Relaxed structures: P63/mmc MoTe2(0001) on Fm-3m K2Se(111)

7 cells of MoTe2(0001) on 3 of K2Se(111), with [5-4-10] along [1-21]; the film is strained by −0.3% and −0.3% in the plane and +0.5% along its normal. The learned potential PET-MAD placed the film on the substrate, for up to three pairs of terminations. DFT then relaxed up to 6 Å on each side of the interface, with the rest of the substrate held and the rest of the film rigid, and the same atoms of each slab alone.

The interface (30 K, 28 Mo, 15 Se and 56 Te atoms), relaxed in r2SCAN+rVV10:
129
Lattice="0 9.3523 0 -8.0993 -4.6761 0 0 0 61.44" pbc="T T F"
K -5.401 -3.112 6.743
K -2.702 1.564 6.743
K -0.002 6.24 6.743
Se -2.699 -1.555 7.819
Se -5.399 3.121 7.819
Se 0 3.121 7.819
K -8.094 -4.668 8.95
K -5.394 0.008 8.95
K -2.694 4.685 8.95
K -2.7 -1.559 11.138
K -5.4 3.117 11.138
K 0 3.117 11.138
Se -5.4 0 12.241
Se 0 0 12.241
Se -2.7 4.676 12.241
K -5.4 -3.117 13.343
K -2.7 1.559 13.343
K 0 6.235 13.343
K -5.4 0 15.547
K 0 0 15.547
K -2.7 4.676 15.547
Se -5.4 -3.117 16.649
Se -2.7 1.559 16.649
Se 0 6.235 16.649
K -2.7 -1.559 17.751
K -5.4 3.117 17.751
K 0 3.117 17.751
K -5.4 -3.117 19.956
K -2.7 1.559 19.956
K 0 6.235 19.956
Se -2.7 -1.559 21.058
Se -5.4 3.117 21.058
Se 0 3.117 21.058
K -5.397 -0.004 22.171
K -8.095 4.673 22.154
K -2.693 4.671 22.164
K -8.06 -1.594 24.368
K -5.36 3.086 24.358
K -2.694 7.771 24.36
Se -5.37 -0.029 25.495
Se -2.673 4.636 25.47
Se -8.064 4.652 25.456
K -8.097 1.558 26.422
K -2.632 1.517 26.528
K -5.37 6.169 26.548
Te -5.206 -1.648 29.79
Te -1.738 -0.985 29.767
Te -7.523 1.015 29.809
Te -4.06 1.693 29.793
Te -0.583 2.355 29.77
Te -6.368 4.361 29.774
Te -2.897 5.03 29.768
Mo -7.138 -0.997 31.581
Mo -3.662 -0.318 31.579
Mo -0.198 0.348 31.57
Mo -5.982 2.363 31.584
Mo -2.507 3.033 31.579
Mo -4.819 5.689 31.587
Mo -1.367 6.364 31.583
Te -5.205 -1.652 33.38
Te -1.736 -0.981 33.379
Te -7.527 1.018 33.377
Te -4.05 1.691 33.377
Te -0.583 2.351 33.376
Te -6.372 4.365 33.381
Te -2.895 5.027 33.387
Te -7.137 -0.984 36.883
Te -3.666 -0.316 36.883
Te -0.195 0.352 36.883
Te -5.98 2.356 36.883
Te -2.509 3.024 36.883
Te -4.823 5.696 36.883
Te -1.352 6.364 36.883
Mo -5.209 -1.653 38.683
Mo -1.738 -0.985 38.683
Mo -7.523 1.019 38.683
Mo -4.052 1.687 38.683
Mo -0.581 2.355 38.683
Mo -6.366 4.359 38.683
Mo -2.895 5.027 38.683
Te -7.137 -0.985 40.483
Te -3.666 -0.317 40.483
Te -0.195 0.351 40.483
Te -5.98 2.356 40.483
Te -2.509 3.024 40.483
Te -4.823 5.696 40.483
Te -1.352 6.364 40.483
Te -5.208 -1.655 44.036
Te -1.737 -0.987 44.036
Te -7.522 1.018 44.036
Te -4.051 1.686 44.036
Te -0.58 2.354 44.036
Te -6.365 4.358 44.036
Te -2.894 5.026 44.036
Mo -7.136 -0.986 45.836
Mo -3.664 -0.317 45.836
Mo -0.193 0.351 45.836
Mo -5.978 2.355 45.836
Mo -2.507 3.023 45.836
Mo -4.822 5.695 45.836
Mo -1.35 6.363 45.836
Te -5.208 -1.654 47.636
Te -1.737 -0.986 47.636
Te -7.522 1.018 47.636
Te -4.051 1.686 47.636
Te -0.58 2.354 47.636
Te -6.365 4.359 47.636
Te -2.894 5.027 47.636
Te -7.138 -0.978 51.129
Te -3.667 -0.31 51.129
Te -0.196 0.358 51.129
Te -5.981 2.362 51.129
Te -2.51 3.03 51.129
Te -4.824 5.702 51.129
Te -1.353 6.37 51.129
Mo -5.21 -1.645 52.926
Mo -1.739 -0.977 52.926
Mo -7.524 1.027 52.926
Mo -4.053 1.695 52.926
Mo -0.582 2.363 52.926
Mo -6.367 4.367 52.926
Mo -2.896 5.035 52.926
Te -7.139 -0.979 54.72
Te -3.667 -0.311 54.72
Te -0.196 0.357 54.72
Te -5.982 2.361 54.72
Te -2.51 3.029 54.72
Te -4.824 5.701 54.72
Te -1.353 6.369 54.72

The strained slab of P63/mmc MoTe2(0001) alone (28 Mo and 56 Te atoms), relaxed in r2SCAN+rVV10:
84
Lattice="0 9.3523 0 -8.0993 -4.6761 0 0 0 38.4" pbc="T T F"
Te -5.19 -1.671 6.745
Te -7.505 1.001 6.745
Te -4.034 1.669 6.745
Te -0.563 2.337 6.744
Te -6.348 4.34 6.744
Te -2.877 5.009 6.744
Te -1.72 8.349 6.745
Mo -7.123 -1.002 8.537
Mo -3.65 -0.333 8.537
Mo -0.18 0.334 8.536
Mo -5.966 2.338 8.537
Mo -2.494 3.007 8.537
Mo -4.808 5.679 8.537
Mo -1.337 6.346 8.537
Te -5.192 -1.67 10.333
Te -7.508 1.001 10.334
Te -4.035 1.67 10.334
Te -0.564 2.337 10.334
Te -6.349 4.342 10.333
Te -2.878 5.009 10.335
Te -1.721 8.349 10.333
Te -7.117 -0.997 13.819
Te -3.646 -0.329 13.819
Te -0.174 0.339 13.819
Te -5.96 2.343 13.819
Te -2.488 3.011 13.819
Te -4.803 5.684 13.819
Te -1.331 6.352 13.819
Mo -5.189 -1.665 15.618
Mo -7.503 1.007 15.618
Mo -4.032 1.675 15.618
Mo -0.56 2.343 15.618
Mo -6.346 4.347 15.618
Mo -2.874 5.015 15.618
Mo -1.718 8.355 15.618
Te -7.116 -0.997 17.419
Te -3.645 -0.329 17.419
Te -0.174 0.339 17.419
Te -5.96 2.343 17.419
Te -2.488 3.011 17.419
Te -4.802 5.683 17.419
Te -1.331 6.351 17.419
Te -5.188 -1.667 20.972
Te -7.502 1.005 20.972
Te -4.031 1.673 20.972
Te -0.559 2.341 20.972
Te -6.345 4.345 20.972
Te -2.874 5.013 20.972
Te -1.717 8.353 20.972
Mo -7.115 -0.998 22.772
Mo -3.644 -0.33 22.772
Mo -0.173 0.338 22.772
Mo -5.958 2.342 22.772
Mo -2.487 3.01 22.772
Mo -4.801 5.682 22.772
Mo -1.33 6.35 22.772
Te -5.188 -1.666 24.571
Te -7.502 1.006 24.571
Te -4.03 1.674 24.571
Te -0.559 2.342 24.571
Te -6.344 4.346 24.571
Te -2.873 5.014 24.571
Te -1.716 8.354 24.571
Te -7.118 -0.99 28.064
Te -3.647 -0.322 28.064
Te -0.176 0.346 28.064
Te -5.961 2.35 28.064
Te -2.49 3.018 28.064
Te -4.804 5.69 28.064
Te -1.333 6.358 28.064
Mo -5.19 -1.658 29.862
Mo -1.719 -0.99 29.862
Mo -7.504 1.015 29.862
Mo -4.033 1.683 29.862
Mo -0.561 2.35 29.862
Mo -6.347 4.355 29.862
Mo -2.876 5.023 29.862
Te -7.118 -0.991 31.656
Te -3.647 -0.323 31.656
Te -0.176 0.345 31.656
Te -5.961 2.349 31.656
Te -2.49 3.017 31.656
Te -4.804 5.689 31.656
Te -1.333 6.357 31.656
